Relaxed crystal structures

Li4Ni3NbO8 (R-3m), relaxed in r2SCAN:
{"group": "R-3m", "cell": {"a": 5.861, "c": 14.494}, "sites": [["Li", "3a", 0, 0, 0], ["Li", "9e", 0.5, 0, 0], ["Ni", "9d", 0.5, 0, 0.5], ["Nb", "3b", 0, 0, 0.5], ["O", "6c", 0, 0, 0.2351], ["O", "18h", 0.1606, 0.8394, 0.5799]]}

LiNi2NbO6 (R3), relaxed in r2SCAN:
{"group": "R3", "cell": {"a": 4.986, "c": 13.63}, "sites": [["Ni", "3a", 0, 0, 0.356], ["Nb", "3a", 0, 0, 0.1517], ["Li", "3a", 0, 0, 0.6414], ["Ni", "3a", 0, 0, 0.8525], ["O", "9b", 0.3196, 0.0401, 0.2561], ["O", "9b", 0.7019, 1.0114, 0.7656]]}

Li3NiO3 (P312), relaxed in r2SCAN:
{"group": "P312", "cell": {"a": 5.354, "c": 4.785}, "sites": [["Ni", "1a", 0, 0, 0], ["Ni", "1c", "1/3", "2/3", 0], ["O", "6l", 0.309, 0.35, 0.225], ["Li", "6l", 0.3604, 0.3296, 0.6766]]}

Li3Ni2Nb3O12 (R3), relaxed in r2SCAN:
{"group": "R3", "cell": {"a": 5.052, "c": 27.284}, "sites": [["Ni", "3a", 0, 0, 0.145], ["Ni", "3a", 0, 0, 0.9927], ["Nb", "3a", 0, 0, 0.2519], ["Nb", "3a", 0, 0, 0.4931], ["Nb", "3a", 0, 0, 0.7376], ["Li", "3a", 0, 0, 0.3794], ["Li", "3a", 0, 0, 0.6386], ["Li", "3a", 0, 0, 0.8901], ["O", "9b", 0.9533, 0.6702, 0.0289], ["O", "9b", 0.3528, 0.0537, 0.2835], ["O", "9b", 0.9538, 0.653, 0.5307], ["O", "9b", 0.3402, 0.0312, 0.78]]}

Li5Ni2NbO8 (P2), relaxed in r2SCAN:
{"group": "P2", "cell": {"a": 5.057, "b": 5.896, "c": 4.991, "beta": 108.76}, "sites": [["Ni", "1a", 0, 0.125, 0], ["Ni", "1b", 0, 0.8861, 0.5], ["Nb", "1a", 0, 0.6068, 0], ["Li", "1b", 0, 0.3526, 0.5], ["Li", "1c", 0.5, 0.328, 0], ["Li", "1c", 0.5, 0.8913, 0], ["Li", "1d", 0.5, 0.1268, 0.5], ["Li", "1d", 0.5, 0.6313, 0.5], ["O", "2e", 0.2239, 0.1081, 0.7346], ["O", "2e", 0.2222, 0.6565, 0.7447], ["O", "2e", 0.2226, 0.874, 0.2617], ["O", "2e", 0.254, 0.3906, 0.2282]]}

Li5Ni2NbO8 (P2), relaxed in HSE06:
{"group": "P2", "cell": {"a": 5.062, "b": 5.909, "c": 4.98, "beta": 108.82}, "sites": [["Ni", "1a", 0, 0.125, 0], ["Ni", "1b", 0, 0.8866, 0.5], ["Nb", "1a", 0, 0.6095, 0], ["Li", "1b", 0, 0.3513, 0.5], ["Li", "1c", 0.5, 0.3284, 0], ["Li", "1c", 0.5, 0.8921, 0], ["Li", "1d", 0.5, 0.1242, 0.5], ["Li", "1d", 0.5, 0.6325, 0.5], ["O", "2e", 0.2235, 0.1063, 0.7306], ["O", "2e", 0.2195, 0.6595, 0.7442], ["O", "2e", 0.2205, 0.8733, 0.2631], ["O", "2e", 0.2522, 0.3939, 0.2238]]}

Li3Ni3NbO8 (C2/m), relaxed in r2SCAN:
{"group": "C2/m", "cell": {"a": 10.224, "b": 5.794, "c": 5.794, "beta": 123.63}, "sites": [["Nb", "2a", 0, 0, 0], ["Ni", "2b", 0, 0.5, 0], ["Ni", "4e", 0.25, 0.25, 0], ["Li", "2d", 0, 0.5, 0.5], ["Li", "4f", 0.25, 0.25, 0.5], ["O", "4i", 0.2325, 0, 0.2352], ["O", "4i", 0.7206, 0, 0.206], ["O", "8j", 0.997, 0.2636, 0.2238]]}

Li5Ni2NbO8 (P2/c), relaxed in r2SCAN:
{"group": "P2/c", "cell": {"a": 10.095, "b": 5.865, "c": 5.015, "beta": 109.34}, "sites": [["Ni", "2e", 0, 0.1211, 0.25], ["Ni", "2e", 0, 0.6214, 0.25], ["Nb", "2f", 0.5, 0.1621, 0.25], ["Li", "2f", 0.5, 0.6279, 0.25], ["Li", "4g", 0.2448, 0.3825, 0.2477], ["Li", "4g", 0.2439, 0.8674, 0.2461], ["O", "4g", 0.1097, 0.1473, 0.9753], ["O", "4g", 0.1063, 0.6125, 0.0003], ["O", "4g", 0.6177, 0.1124, 0.0068], ["O", "4g", 0.6225, 0.6304, 0.99]]}

Li5Ni2NbO8 (Pc), relaxed in r2SCAN:
{"group": "Pc", "cell": {"a": 10.025, "b": 5.905, "c": 4.989, "beta": 108.28}, "sites": [["Ni", "2a", -0.001, 0.1249, 0.2485], ["Ni", "2a", 0, 0.6258, 0.25], ["Nb", "2a", 0.4998, 0.1619, 0.2521], ["Li", "2a", 0.5005, 0.6274, 0.252], ["Li", "2a", 0.2471, 0.3952, 0.2705], ["Li", "2a", 0.7559, 0.3858, 0.2397], ["Li", "2a", 0.243, 0.8751, 0.2457], ["Li", "2a", 0.755, 0.8697, 0.2547], ["O", "2a", 0.1078, 0.401, 0.4976], ["O", "2a", 0.106, 0.9026, 0.4947], ["O", "2a", 0.8919, 0.8476, 1.0016], ["O", "2a", 0.8914, 0.3493, 1.0014], ["O", "2a", 0.6167, 0.111, 0.0028], ["O", "2a", 0.3833, 0.114, 0.5017], ["O", "2a", 0.6229, 0.6303, 0.9856], ["O", "2a", 0.3755, 0.6338, 0.5148]]}
